Relaxed structures from a DFT study of the coincidence interface of Cu(111) with two sheets of 2H-MoS2

They can include metastable forms and reference structures, such as a clean host or a free molecule. Learned potentials proposed many of the starting structures, and made any amorphous part.

A periodic cell (Cu114Mo24S48), relaxed in r2SCAN+rVV10 with the first 31 atoms held:
186
Lattice="-10.0695 4.3602 0 1.2587 -10.9005 0 0 0 24.2559" pbc="T T T"
Cu -3.869 -6.247 1.011
Cu -1.297 -6.196 1.013
Cu -5.198 -4.064 1.013
Cu -2.632 -4.004 0.972
Cu -0.071 -3.953 1.011
Cu -3.957 -1.811 1.011
Cu -1.402 -1.752 1.013
Cu -2.593 -8.385 1.097
Cu -6.429 -6.229 1.105
Cu -8.876 -1.819 1.105
Cu -6.446 -1.847 1.097
Cu -7.65 0.378 1.121
Cu -5.177 0.36 1.121
Cu -2.661 0.397 1.105
Cu -6.398 2.511 1.121
Cu -8.927 2.58 1.097
Cu 1.121 -10.512 1.157
Cu -0.075 -8.361 1.157
Cu -7.684 -4.04 1.157
S -2.632 -4.004 22.943
S -2.005 -9.453 23.05
S -7.037 -7.277 23.05
S -3.888 -6.866 23
S -0.783 -6.52 22.999
S -5.735 -4.347 22.999
S -7.665 -1.823 23.05
S -4.483 -1.485 23
S -1.378 -1.145 22.999
S -9.595 0.7 23
S -8.926 -4.731 23.058
S -6.408 1.083 23.067
Cu -3.883 -4.741 3.041
Cu -1.369 -4.719 3.041
Cu -2.645 -2.553 3.041
Cu -5.135 -6.908 3.111
Cu -2.607 -6.897 3.081
Cu -0.102 -6.894 3.132
Cu -6.4 -4.75 3.132
Cu -5.15 -2.579 3.081
Cu -0.139 -2.536 3.081
Cu -8.935 -0.36 3.111
Cu -6.411 -0.386 3.13
Cu -3.895 -0.384 3.111
Cu -1.394 -0.368 3.132
Cu -7.678 1.82 3.13
Cu -5.135 1.814 3.13
Cu -1.363 -9.083 3.155
Cu -7.679 -6.906 3.155
Cu -8.926 -4.731 3.198
Cu -7.665 -2.564 3.155
Cu -2.628 -5.444 5.143
Cu -3.882 -3.288 5.143
Cu -1.387 -3.28 5.143
Cu -0.121 -9.824 5.202
Cu -3.878 -7.624 5.155
Cu -1.371 -7.622 5.175
Cu -7.659 -5.46 5.202
Cu -5.132 -5.454 5.165
Cu -0.126 -5.444 5.165
Cu -8.928 -3.269 5.202
Cu -6.395 -3.287 5.175
Cu -7.673 -1.098 5.167
Cu -5.144 -1.115 5.155
Cu -2.638 -1.114 5.165
Cu -0.13 -1.103 5.175
Cu -8.944 1.087 5.155
Cu -6.408 1.083 5.153
Cu -3.887 1.078 5.167
Cu -7.664 3.268 5.167
Cu 1.136 -10.552 7.234
Cu -2.627 -8.351 7.209
Cu -0.118 -8.354 7.234
Cu -6.395 -6.186 7.229
Cu -3.876 -6.173 7.234
Cu -1.378 -6.166 7.242
Cu -7.656 -4.007 7.234
Cu -5.131 -4.009 7.242
Cu -0.132 -3.996 7.234
Cu -8.93 -1.811 7.229
Cu -6.399 -1.835 7.209
Cu -3.889 -1.842 7.234
Cu -1.387 -1.837 7.242
Cu -5.146 0.349 7.19
Cu -2.641 0.346 7.229
Cu -7.675 0.357 7.19
Cu -8.94 2.534 7.209
Cu -6.404 2.543 7.19
Cu -2.632 -4.004 7.257
Cu -6.411 -0.375 9.211
Cu -7.669 1.814 9.211
Cu -5.144 1.809 9.211
Cu -1.38 -9.088 9.252
Cu -7.666 -6.919 9.252
Cu -5.121 -6.92 9.269
Cu -2.617 -6.908 9.311
Cu -0.114 -6.885 9.287
Cu -8.926 -4.731 9.254
Cu -6.386 -4.744 9.287
Cu -5.155 -2.565 9.311
Cu -7.66 -2.546 9.252
Cu -0.125 -2.538 9.311
Cu -3.913 -0.39 9.269
Cu -1.396 -0.383 9.287
Cu -8.932 -0.341 9.269
Cu -3.878 -4.741 9.353
Cu -1.371 -4.715 9.353
Cu -2.647 -2.556 9.353
Cu -7.666 -1.074 11.244
Cu -6.408 1.083 11.192
Cu -3.912 1.072 11.244
Cu -7.647 3.25 11.244
Cu -0.123 -9.802 11.261
Cu -3.857 -7.704 11.318
Cu -1.32 -7.664 11.328
Cu -7.676 -5.473 11.261
Cu -8.907 -3.278 11.261
Cu -6.457 -3.31 11.328
Cu -5.224 -1.093 11.318
Cu -0.118 -1.038 11.328
Cu -8.885 1.146 11.318
Cu -5.155 -5.529 11.368
Cu -2.592 -5.493 11.408
Cu -0.05 -5.426 11.368
Cu -3.941 -3.294 11.408
Cu -1.363 -3.225 11.408
Cu -2.692 -1.057 11.368
S -3.68 -8.697 13.603
S -0.557 -8.349 13.598
S -8.718 -6.574 13.598
S -5.546 -6.146 13.636
S -7.433 -3.629 13.598
S -9.39 -1.096 13.636
S -6.172 -0.75 13.603
S -3.03 -0.41 13.636
S -8.114 1.795 13.603
S -2.436 -5.788 13.686
S -4.275 -3.282 13.686
S -1.185 -2.942 13.686
Mo -2.001 -9.458 15.191
Mo -7.035 -7.271 15.191
Mo -3.893 -6.903 15.228
Mo -0.754 -6.552 15.231
Mo -8.926 -4.731 15.182
Mo -5.778 -4.357 15.231
Mo -7.671 -1.824 15.191
Mo -4.513 -1.463 15.228
Mo -1.364 -1.103 15.231
Mo -9.561 0.714 15.228
Mo -6.408 1.083 15.174
Mo -2.632 -4.004 15.282
S -3.684 -8.745 16.749
S -6.212 -0.723 16.749
S -8.07 1.816 16.749
S -0.529 -8.387 16.753
S -8.699 -6.532 16.753
S -5.583 -6.186 16.774
S -2.424 -5.843 16.812
S -7.479 -3.634 16.753
S -4.329 -3.265 16.812
S -1.143 -2.904 16.812
S -9.337 -1.108 16.774
S -3.046 -0.358 16.774
S -2.632 -4.004 19.819
S -2.007 -9.44 19.895
S -7.048 -7.285 19.895
S -3.912 -6.929 19.865
S -0.73 -6.565 19.867
S -8.926 -4.731 19.909
S -5.801 -4.37 19.867
S -7.653 -1.827 19.895
S -4.525 -1.433 19.865
S -1.365 -1.076 19.867
S -9.529 0.71 19.865
S -6.408 1.083 19.902
Mo -5.573 -6.182 21.431
Mo -2.43 -5.817 21.387
Mo -4.303 -3.273 21.387
Mo -1.164 -2.922 21.387
Mo -9.345 -1.102 21.431
Mo -3.048 -0.368 21.431
Mo -3.687 -8.723 21.453
Mo -0.539 -8.362 21.458
Mo -8.716 -6.553 21.458
Mo -7.452 -3.638 21.458
Mo -6.191 -0.731 21.453
Mo -8.087 1.802 21.453

A periodic cell (Cu113Mo24S48), relaxed in r2SCAN+rVV10 with the first 31 atoms held:
185
Lattice="-10.0695 4.3602 0 1.2587 -10.9005 0 0 0 24.2559" pbc="T T T"
Cu -3.867 -6.252 1.011
Cu -1.295 -6.2 1.013
Cu -5.195 -4.069 1.013
Cu -2.63 -4.008 0.972
Cu -0.069 -3.957 1.011
Cu -3.955 -1.815 1.011
Cu -1.4 -1.756 1.013
Cu -2.591 -8.389 1.097
Cu -6.427 -6.233 1.105
Cu -6.444 -1.851 1.097
Cu -8.874 -1.824 1.105
Cu -7.648 0.374 1.121
Cu -5.175 0.356 1.121
Cu -2.659 0.393 1.105
Cu -6.396 2.507 1.121
Cu -8.925 2.576 1.097
Cu 1.123 -10.516 1.157
Cu -0.073 -8.365 1.157
Cu -7.682 -4.044 1.157
S -2.63 -4.008 22.943
S -2.003 -9.457 23.05
S -7.035 -7.281 23.05
S -3.886 -6.87 23
S -0.781 -6.524 22.999
S -5.733 -4.351 22.999
S -7.663 -1.827 23.05
S -4.481 -1.489 23
S -1.376 -1.149 22.999
S -9.593 0.695 23
S -8.923 -4.735 23.058
S -6.406 1.079 23.067
Cu -3.881 -4.744 3.039
Cu -1.367 -4.724 3.039
Cu -2.642 -2.557 3.039
Cu -5.133 -6.912 3.113
Cu -2.606 -6.902 3.082
Cu -0.102 -6.9 3.132
Cu -6.398 -4.751 3.132
Cu -5.148 -2.582 3.082
Cu -0.136 -2.541 3.082
Cu -8.933 -0.364 3.113
Cu -6.41 -0.389 3.136
Cu -3.893 -0.389 3.113
Cu -1.39 -0.373 3.132
Cu -7.675 1.816 3.136
Cu -5.133 1.809 3.136
Cu -1.361 -9.089 3.158
Cu -7.675 -6.909 3.158
Cu -8.923 -4.735 3.198
Cu -7.665 -2.566 3.158
Cu -2.629 -5.45 5.139
Cu -3.88 -3.288 5.139
Cu -1.382 -3.286 5.139
Cu -0.116 -9.831 5.202
Cu -3.878 -7.629 5.164
Cu -1.374 -7.631 5.178
Cu -7.655 -5.46 5.202
Cu -5.13 -5.454 5.164
Cu -0.128 -5.451 5.164
Cu -8.93 -3.274 5.202
Cu -6.396 -3.284 5.178
Cu -7.673 -1.1 5.177
Cu -5.142 -1.116 5.164
Cu -2.632 -1.12 5.164
Cu -0.12 -1.109 5.178
Cu -8.939 1.082 5.164
Cu -6.406 1.079 5.169
Cu -3.886 1.071 5.177
Cu -7.659 3.265 5.177
Cu 1.149 -10.559 7.235
Cu -2.635 -8.363 7.223
Cu -0.123 -8.366 7.235
Cu -6.39 -6.184 7.232
Cu -3.88 -6.176 7.235
Cu -1.386 -6.176 7.238
Cu -7.657 -4.001 7.235
Cu -5.13 -4.001 7.238
Cu -2.63 -4.008 7.243
Cu -0.128 -4.006 7.235
Cu -8.936 -1.816 7.232
Cu -6.399 -1.826 7.223
Cu -3.883 -1.842 7.235
Cu -1.374 -1.846 7.238
Cu -5.146 0.347 7.213
Cu -2.634 0.335 7.232
Cu -7.67 0.353 7.213
Cu -8.926 2.525 7.223
Cu -6.402 2.537 7.213
Cu -8.923 -4.735 9.249
Cu -1.396 -9.104 9.259
Cu -7.645 -6.932 9.259
Cu -5.122 -6.934 9.281
Cu -2.631 -6.925 9.312
Cu -0.122 -6.897 9.277
Cu -6.386 -4.735 9.277
Cu -3.881 -4.739 9.335
Cu -1.372 -4.726 9.335
Cu -2.637 -2.56 9.335
Cu -0.103 -2.55 9.312
Cu -7.66 -2.529 9.259
Cu -5.156 -2.549 9.312
Cu -3.918 -0.387 9.281
Cu -1.382 -0.392 9.277
Cu -8.92 -0.343 9.281
Cu -6.41 -0.344 9.268
Cu -7.636 1.794 9.268
Cu -5.172 1.787 9.268
Cu -0.123 -9.806 11.253
Cu -3.873 -7.734 11.322
Cu -1.323 -7.668 11.316
Cu -7.673 -5.478 11.253
Cu -5.153 -5.54 11.347
Cu -0.042 -5.428 11.347
Cu -8.905 -3.281 11.253
Cu -6.454 -3.31 11.316
Cu -7.649 -1.056 11.267
Cu -5.235 -1.068 11.322
Cu -2.695 -1.057 11.347
Cu -0.114 -1.046 11.316
Cu -8.851 1.138 11.322
Cu -3.936 1.07 11.267
Cu -7.633 3.222 11.267
Cu -2.59 -5.497 11.384
Cu -3.94 -3.299 11.384
Cu -1.361 -3.229 11.384
S -3.68 -8.707 13.527
S -6.174 -0.75 13.527
S -8.105 1.792 13.527
S -0.553 -8.354 13.561
S -8.716 -6.577 13.561
S -5.543 -6.146 13.597
S -2.433 -5.792 13.65
S -7.432 -3.634 13.561
S -4.274 -3.287 13.65
S -1.184 -2.945 13.65
S -9.392 -1.102 13.597
S -3.025 -0.417 13.597
Mo -2.002 -9.464 15.145
Mo -7.03 -7.276 15.145
Mo -8.923 -4.735 15.147
Mo -7.669 -1.824 15.145
Mo -6.406 1.079 15.107
Mo -3.892 -6.912 15.181
Mo -0.753 -6.557 15.196
Mo -5.776 -4.359 15.196
Mo -2.63 -4.008 15.245
Mo -4.514 -1.464 15.181
Mo -1.361 -1.108 15.196
Mo -9.554 0.712 15.181
S -3.688 -8.755 16.694
S -0.532 -8.394 16.715
S -8.691 -6.538 16.715
S -5.579 -6.194 16.732
S -7.478 -3.632 16.715
S -9.332 -1.108 16.732
S -6.212 -0.718 16.694
S -3.049 -0.362 16.732
S -8.06 1.809 16.694
S -2.427 -5.851 16.773
S -4.328 -3.263 16.773
S -1.136 -2.91 16.773
S -2.63 -4.008 19.816
S -2.005 -9.444 19.894
S -7.046 -7.289 19.894
S -3.91 -6.933 19.863
S -0.728 -6.569 19.866
S -8.923 -4.735 19.907
S -5.799 -4.375 19.866
S -7.65 -1.831 19.894
S -4.523 -1.438 19.863
S -1.363 -1.08 19.866
S -9.527 0.706 19.863
S -6.406 1.079 19.9
Mo -5.571 -6.186 21.43
Mo -2.428 -5.82 21.386
Mo -4.301 -3.277 21.386
Mo -1.162 -2.927 21.386
Mo -9.343 -1.106 21.43
Mo -3.046 -0.372 21.43
Mo -3.685 -8.727 21.452
Mo -0.537 -8.366 21.457
Mo -8.714 -6.557 21.457
Mo -7.45 -3.642 21.457
Mo -6.189 -0.735 21.452
Mo -8.085 1.798 21.452

A periodic cell (Cu113Mo24S48), relaxed in r2SCAN+rVV10 with the first 31 atoms held:
185
Lattice="-10.0695 4.3602 0 1.2587 -10.9005 0 0 0 24.2559" pbc="T T T"
Cu -3.868 -6.248 1.011
Cu -1.297 -6.196 1.013
Cu -5.197 -4.065 1.013
Cu -2.632 -4.005 0.972
Cu -0.071 -3.954 1.011
Cu -3.956 -1.812 1.011
Cu -1.401 -1.753 1.013
Cu -2.593 -8.386 1.097
Cu -6.429 -6.23 1.105
Cu -8.876 -1.82 1.105
Cu -6.445 -1.848 1.097
Cu -7.65 0.377 1.121
Cu -5.176 0.36 1.121
Cu -2.66 0.396 1.105
Cu -6.398 2.51 1.121
Cu -8.927 2.58 1.097
Cu 1.121 -10.512 1.157
Cu -0.075 -8.361 1.157
Cu -7.684 -4.041 1.157
S -2.632 -4.005 22.943
S -2.005 -9.454 23.05
S -7.037 -7.277 23.05
S -3.888 -6.867 23
S -0.783 -6.52 22.999
S -5.735 -4.348 22.999
S -7.665 -1.823 23.05
S -4.483 -1.486 23
S -1.377 -1.146 22.999
S -9.595 0.699 23
S -8.925 -4.731 23.058
S -6.408 1.082 23.067
Cu -3.88 -4.745 3.041
Cu -1.367 -4.722 3.042
Cu -2.644 -2.556 3.041
Cu -5.132 -6.913 3.112
Cu -2.604 -6.901 3.084
Cu -0.099 -6.899 3.136
Cu -6.398 -4.756 3.133
Cu -5.148 -2.584 3.08
Cu -0.138 -2.539 3.082
Cu -8.934 -0.363 3.111
Cu -6.41 -0.39 3.128
Cu -3.894 -0.387 3.112
Cu -1.391 -0.371 3.136
Cu -7.677 1.816 3.13
Cu -5.132 1.81 3.131
Cu -1.359 -9.087 3.16
Cu -7.677 -6.91 3.159
Cu -8.923 -4.735 3.204
Cu -7.663 -2.569 3.157
Cu -2.622 -5.452 5.146
Cu -3.881 -3.296 5.142
Cu -1.385 -3.283 5.143
Cu -0.115 -9.83 5.215
Cu -3.87 -7.633 5.159
Cu -1.365 -7.629 5.184
Cu -7.654 -5.47 5.211
Cu -5.125 -5.466 5.167
Cu -0.124 -5.447 5.168
Cu -8.924 -3.277 5.211
Cu -6.394 -3.299 5.175
Cu -7.672 -1.105 5.165
Cu -5.145 -1.124 5.152
Cu -2.636 -1.119 5.168
Cu -0.125 -1.108 5.182
Cu -8.941 1.083 5.154
Cu -6.404 1.075 5.151
Cu -3.883 1.07 5.173
Cu -7.656 3.259 5.171
Cu -2.613 -8.365 7.22
Cu -6.384 -6.203 7.236
Cu -3.861 -6.189 7.24
Cu -7.656 -4.023 7.245
Cu -5.131 -4.028 7.241
Cu -0.129 -3.996 7.234
Cu -6.403 -1.852 7.205
Cu -3.89 -1.854 7.227
Cu -8.93 -1.819 7.233
Cu -1.383 -1.839 7.245
Cu -7.672 0.348 7.184
Cu -5.142 0.335 7.188
Cu -2.633 0.338 7.242
Cu -8.93 2.527 7.214
Cu -6.388 2.528 7.195
Cu 1.142 -10.559 7.254
Cu -0.11 -8.366 7.257
Cu -1.369 -6.175 7.251
Cu -2.628 -4.011 7.253
Cu -6.41 -0.394 9.198
Cu -7.653 1.803 9.209
Cu -5.119 1.785 9.22
Cu -1.349 -9.121 9.298
Cu -7.666 -6.925 9.266
Cu -5.101 -6.942 9.273
Cu -2.589 -6.939 9.329
Cu -0.104 -6.91 9.306
Cu -8.944 -4.757 9.31
Cu -6.393 -4.767 9.293
Cu -3.869 -4.761 9.346
Cu -1.364 -4.723 9.345
Cu -7.667 -2.565 9.255
Cu -5.155 -2.586 9.293
Cu -2.641 -2.56 9.34
Cu -0.121 -2.531 9.313
Cu -3.899 -0.403 9.264
Cu -1.391 -0.366 9.326
Cu -8.931 -0.345 9.264
Cu -7.656 -1.078 11.237
Cu -6.396 1.064 11.188
Cu -7.636 3.232 11.244
Cu -3.828 -7.736 11.326
Cu -1.265 -7.743 11.346
Cu -7.677 -5.492 11.278
Cu -8.889 -3.293 11.281
Cu -6.451 -3.325 11.313
Cu -5.216 -1.114 11.289
Cu -2.687 -1.081 11.345
Cu -0.133 -1.018 11.329
Cu -3.886 1.035 11.253
Cu -8.882 1.14 11.309
Cu -5.142 -5.549 11.359
Cu -2.577 -5.516 11.397
Cu -0.043 -5.438 11.359
Cu -3.939 -3.315 11.387
Cu -1.359 -3.231 11.389
S -8.735 -6.53 13.529
S -3.715 -8.643 13.581
S -0.593 -8.281 13.552
S -5.565 -6.101 13.61
S -7.458 -3.58 13.558
S -9.416 -1.05 13.613
S -6.205 -0.702 13.567
S -3.053 -0.357 13.572
S -8.138 1.837 13.571
S -2.463 -5.746 13.666
S -4.297 -3.244 13.653
S -1.209 -2.907 13.656
Mo -2.027 -9.41 15.149
Mo -7.065 -7.222 15.149
Mo -8.957 -4.686 15.128
Mo -6.435 1.128 15.147
Mo -3.921 -6.858 15.209
Mo -0.779 -6.509 15.2
Mo -5.805 -4.311 15.2
Mo -7.696 -1.779 15.161
Mo -4.535 -1.414 15.181
Mo -1.389 -1.056 15.182
Mo -9.586 0.76 15.203
Mo -2.657 -3.96 15.256
S -3.705 -8.706 16.721
S -0.553 -8.349 16.712
S -8.73 -6.483 16.703
S -5.617 -6.139 16.745
S -7.514 -3.596 16.714
S -9.36 -1.065 16.747
S -6.231 -0.681 16.715
S -3.068 -0.313 16.725
S -8.097 1.867 16.718
S -2.447 -5.798 16.789
S -4.356 -3.212 16.777
S -1.17 -2.848 16.779
S -2.633 -4.003 19.817
S -2.007 -9.44 19.894
S -7.048 -7.284 19.894
S -3.912 -6.928 19.864
S -0.731 -6.565 19.866
S -8.926 -4.73 19.907
S -5.801 -4.37 19.866
S -7.653 -1.827 19.894
S -4.525 -1.432 19.864
S -1.365 -1.075 19.866
S -9.529 0.711 19.863
S -6.409 1.083 19.9
Mo -5.573 -6.181 21.43
Mo -2.43 -5.816 21.386
Mo -4.303 -3.273 21.386
Mo -1.164 -2.922 21.386
Mo -9.345 -1.102 21.43
Mo -3.048 -0.368 21.431
Mo -3.687 -8.723 21.451
Mo -0.539 -8.362 21.458
Mo -8.716 -6.552 21.458
Mo -7.453 -3.638 21.457
Mo -6.192 -0.731 21.452
Mo -8.088 1.802 21.451

A periodic cell (Cu113Mo24S48), relaxed in r2SCAN+rVV10 with the first 31 atoms held:
185
Lattice="-10.0695 4.3602 0 1.2587 -10.9005 0 0 0 24.2559" pbc="T T T"
Cu -3.868 -6.248 1.011
Cu -1.297 -6.196 1.013
Cu -5.197 -4.065 1.013
Cu -2.632 -4.005 0.972
Cu -0.071 -3.954 1.011
Cu -3.956 -1.812 1.011
Cu -1.401 -1.753 1.013
Cu -2.593 -8.386 1.097
Cu -6.429 -6.23 1.105
Cu -8.876 -1.82 1.105
Cu -6.445 -1.848 1.097
Cu -7.65 0.377 1.121
Cu -5.176 0.36 1.121
Cu -2.66 0.396 1.105
Cu -6.398 2.51 1.121
Cu -8.927 2.58 1.097
Cu 1.121 -10.512 1.157
Cu -0.075 -8.361 1.157
Cu -7.684 -4.041 1.157
S -2.632 -4.005 22.943
S -2.005 -9.454 23.05
S -7.037 -7.277 23.05
S -3.888 -6.867 23
S -0.783 -6.52 22.999
S -5.735 -4.348 22.999
S -7.665 -1.823 23.05
S -4.483 -1.486 23
S -1.377 -1.146 22.999
S -9.595 0.699 23
S -8.925 -4.731 23.058
S -6.408 1.082 23.067
Cu -3.888 -4.739 3.042
Cu -1.374 -4.717 3.041
Cu -2.649 -2.551 3.041
Cu -5.141 -6.906 3.115
Cu -2.612 -6.895 3.082
Cu -0.106 -6.892 3.131
Cu -6.405 -4.747 3.136
Cu -5.154 -2.577 3.082
Cu -0.143 -2.534 3.084
Cu -8.94 -0.356 3.112
Cu -6.415 -0.383 3.132
Cu -3.899 -0.382 3.11
Cu -1.397 -0.366 3.133
Cu -7.683 1.823 3.135
Cu -5.139 1.816 3.132
Cu -1.365 -9.081 3.155
Cu -7.683 -6.903 3.161
Cu -8.928 -4.728 3.2
Cu -7.669 -2.56 3.157
Cu -2.64 -5.442 5.143
Cu -3.894 -3.283 5.144
Cu -1.398 -3.277 5.144
Cu -0.125 -9.819 5.204
Cu -3.887 -7.621 5.159
Cu -1.378 -7.619 5.173
Cu -7.667 -5.453 5.211
Cu -5.144 -5.449 5.172
Cu -0.136 -5.437 5.165
Cu -8.935 -3.261 5.203
Cu -6.405 -3.277 5.179
Cu -7.682 -1.088 5.171
Cu -5.152 -1.108 5.156
Cu -2.645 -1.111 5.165
Cu -0.137 -1.099 5.184
Cu -8.953 1.094 5.162
Cu -6.415 1.089 5.159
Cu -3.892 1.08 5.167
Cu -7.674 3.274 5.18
Cu 1.131 -10.547 7.246
Cu -2.637 -8.349 7.206
Cu -0.123 -8.347 7.233
Cu -6.411 -6.18 7.249
Cu -3.899 -6.171 7.239
Cu -1.396 -6.161 7.234
Cu -7.667 -3.992 7.241
Cu -5.15 -3.999 7.247
Cu -0.148 -3.986 7.237
Cu -8.943 -1.794 7.23
Cu -6.411 -1.816 7.216
Cu -3.902 -1.835 7.232
Cu -1.4 -1.834 7.247
Cu -2.646 0.348 7.229
Cu -7.686 0.373 7.201
Cu -5.154 0.358 7.195
Cu -8.951 2.543 7.229
Cu -6.417 2.551 7.202
Cu -2.654 -4.001 7.255
Cu -1.393 -9.081 9.243
Cu -6.427 -0.345 9.227
Cu -5.168 1.824 9.217
Cu -7.68 1.851 9.246
Cu -7.657 -6.922 9.308
Cu -5.168 -6.933 9.313
Cu -2.645 -6.902 9.294
Cu -0.13 -6.868 9.272
Cu -8.931 -4.726 9.259
Cu -6.405 -4.745 9.301
Cu -1.393 -4.705 9.338
Cu -5.174 -2.551 9.312
Cu -2.666 -2.554 9.347
Cu -7.676 -2.521 9.254
Cu -0.13 -2.518 9.327
Cu -3.923 -0.38 9.269
Cu -1.402 -0.374 9.293
Cu -8.945 -0.304 9.277
Cu -3.912 -4.746 9.355
Cu -8.931 -3.252 11.248
Cu -6.433 1.131 11.209
Cu -3.942 1.093 11.242
Cu -0.154 -9.775 11.262
Cu -3.866 -7.68 11.3
Cu -1.339 -7.639 11.299
Cu -7.703 -5.459 11.277
Cu -0.062 -5.398 11.348
Cu -6.476 -3.308 11.324
Cu -5.25 -1.082 11.324
Cu -7.688 -1.042 11.251
Cu -0.147 -1.01 11.336
Cu -8.86 1.247 11.333
Cu -5.204 -5.575 11.363
Cu -2.608 -5.481 11.387
Cu -3.955 -3.298 11.395
Cu -1.363 -3.214 11.393
Cu -2.718 -1.045 11.362
S -8.076 1.725 13.547
S -9.924 4.261 13.547
S -3.635 -8.765 13.558
S -0.506 -8.417 13.559
S -5.502 -6.206 13.58
S -7.382 -3.684 13.569
S -9.341 -1.154 13.597
S -6.12 -0.813 13.582
S -2.987 -0.474 13.619
S -2.392 -5.844 13.652
S -4.231 -3.337 13.664
S -1.148 -3 13.66
Mo -8.876 -4.792 15.145
Mo -6.365 1.021 15.139
Mo -8.242 3.564 15.136
Mo -3.849 -6.965 15.186
Mo -0.707 -6.614 15.195
Mo -5.734 -4.422 15.195
Mo -7.625 -1.883 15.165
Mo -4.468 -1.523 15.211
Mo -1.317 -1.163 15.201
Mo -9.515 0.655 15.189
Mo -3.213 1.381 15.16
Mo -2.588 -4.065 15.256
S -0.48 -8.447 16.718
S -8.641 -6.594 16.71
S -5.538 -6.254 16.729
S -7.433 -3.697 16.722
S -9.296 -1.167 16.739
S -6.171 -0.777 16.725
S -2.996 -0.414 16.75
S -8.026 1.758 16.706
S -4.9 2.097 16.712
S -2.381 -5.911 16.777
S -4.288 -3.332 16.787
S -1.095 -2.964 16.783
S -2.631 -4.006 19.817
S -2.005 -9.442 19.894
S -7.046 -7.287 19.894
S -3.911 -6.931 19.864
S -0.729 -6.567 19.866
S -8.924 -4.733 19.907
S -5.8 -4.373 19.866
S -7.652 -1.83 19.894
S -4.524 -1.436 19.863
S -1.363 -1.079 19.866
S -9.527 0.708 19.864
S -6.407 1.081 19.9
Mo -5.572 -6.183 21.431
Mo -2.429 -5.818 21.386
Mo -4.302 -3.275 21.386
Mo -1.163 -2.924 21.386
Mo -9.344 -1.103 21.431
Mo -3.047 -0.37 21.43
Mo -3.686 -8.724 21.452
Mo -0.538 -8.363 21.458
Mo -8.715 -6.554 21.458
Mo -7.452 -3.64 21.458
Mo -6.19 -0.733 21.451
Mo -8.087 1.801 21.452
